Relaxed structures: Zn0.5625Cd0.4375Se/Zn0.25Mg0.75Se0.75Te0.25 on Zn0.625Cd0.375Se(001)

Each layer is strained to the substrate's lattice, and an alloy is one quasirandom cell.

Bulk Zn0.25Mg0.75Se0.75Te0.25, strained in its (001) plane (12 Mg, 12 Se, 4 Te and 4 Zn atoms), relaxed in r2SCAN+rVV10:
32
Lattice="8.235 0 0 0 8.235 0 0 0 12.3799" pbc="T T T"
Mg 4.221 8.221 0.573
Mg 8.123 8.206 0.612
Mg 4.13 4.136 0.733
Mg 8.225 4.162 0.747
Te 2.074 8.234 2.248
Se 6.153 8.227 2.245
Se 2.088 4.127 2.262
Se 6.154 4.124 2.269
Mg 6.069 2.058 3.785
Mg 6.07 6.176 3.781
Mg 2.173 2.167 3.907
Mg 2.193 6.08 3.902
Se 4.165 2.015 5.518
Te 8.203 2.147 5.518
Te 8.213 6.104 5.472
Se 4.175 6.19 5.497
Zn 4.201 8.202 6.931
Mg 4.119 4.119 7.028
Mg 8.111 8.218 7.137
Zn 8.212 4.153 7.193
Se 2.03 4.17 8.567
Se 6.186 4.162 8.566
Te 2.167 8.191 8.578
Se 6.057 8.166 8.595
Mg 6.175 2.064 10.03
Zn 6.156 6.138 10.016
Zn 2.082 6.089 10.109
Mg 2.06 2.177 10.155
Se 4.152 6.117 11.479
Se 8.205 6.143 11.452
Se 4.161 2.115 11.579
Se 8.195 2.102 11.594

A superlattice of the two layers (11 Cd, 20 Mg, 41 Se, 7 Te and 17 Zn atoms), relaxed in r2SCAN:
96
Lattice="8.235 0 0 0 8.235 0 0 0 36.1892" pbc="T T T"
Zn 4.093 0.031 0.578
Zn 0.025 0.03 0.747
Cd 4.116 4.092 0.666
Zn 0.008 4.087 0.855
Se 6.129 0.012 1.972
Se 2.107 0.099 2.06
Se 6.236 4.119 2.215
Se 2.007 4.005 2.263
Zn 2.058 1.978 3.639
Cd 6.154 1.976 3.709
Cd 2.068 6.24 3.657
Cd 6.162 6.274 3.693
Se 0.124 1.92 5.137
Se 3.973 1.935 5.165
Se 0.008 6.283 5.281
Se 4.105 6.279 5.31
Zn 0.035 0.03 6.681
Zn 4.069 0.035 6.705
Cd 0.05 4.057 6.666
Cd 4.065 4.06 6.703
Se 6.186 0.119 7.988
Se 2.034 0.004 8.117
Se 6.186 4.001 8.231
Se 2.046 4.119 8.367
Zn 2.034 1.984 9.578
Zn 6.205 1.981 9.572
Zn 2.033 6.256 9.579
Cd 6.21 6.253 9.581
Se 4.117 1.907 10.878
Se 0.005 2.016 10.976
Se 4.001 6.308 11.007
Se 0.125 6.2 11.103
Zn 0.035 0.033 12.432
Zn 4.081 0.035 12.439
Zn 0.052 4.071 12.354
Cd 4.052 4.065 12.359
Se 6.18 0.009 13.72
Se 6.286 4.116 13.724
Se 2.053 0.121 13.854
Se 1.938 3.992 13.913
Cd 6.217 2.073 15.346
Cd 6.218 6.171 15.326
Zn 2.025 2.038 15.379
Cd 2.024 6.192 15.351
Se 4.026 2.087 16.804
Se 0.098 2.076 16.908
Se 4.136 6.154 16.915
Se 8.223 6.151 17.017
Mg 4.201 0.035 18.297
Mg 8.15 0.026 18.399
Mg 4.099 4.089 18.386
Mg 0.037 4.086 18.503
Se 6.139 0.033 19.947
Se 6.134 4.082 19.916
Te 2.097 0.021 20.004
Se 2.124 4.1 19.993
Mg 6.07 6.162 21.397
Mg 6.074 2.073 21.485
Mg 2.2 2.169 21.647
Mg 2.206 6.07 21.588
Te 8.199 6.094 23.1
Se 4.199 6.2 23.14
Se 4.191 2.039 23.216
Te 8.205 2.14 23.192
Zn 4.197 8.206 24.573
Mg 4.13 4.154 24.675
Zn 8.213 4.159 24.831
Mg 8.095 8.194 24.768
Se 2.037 4.18 26.181
Se 6.187 4.173 26.187
Te 2.152 8.207 26.201
Se 6.051 8.178 26.223
Mg 6.16 2.085 27.629
Zn 6.152 6.146 27.615
Zn 2.078 6.096 27.709
Mg 2.062 2.201 27.769
Se 8.199 6.136 29.028
Se 4.151 6.112 29.06
Se 4.16 2.121 29.18
Se 8.182 2.113 29.166
Mg 4.217 8.205 30.508
Mg 8.116 8.206 30.518
Mg 4.15 4.151 30.687
Mg 8.204 4.164 30.685
Te 2.053 8.211 32.134
Se 6.163 8.207 32.146
Se 2.072 4.139 32.159
Se 6.166 4.153 32.23
Mg 6.097 2.034 33.65
Mg 2.144 2.158 33.743
Mg 6.11 6.21 33.738
Mg 2.158 6.076 33.795
Se 4.142 1.98 35.273
Se 4.138 6.26 35.346
Te 8.213 2.095 35.385
Te 0.012 6.141 35.461
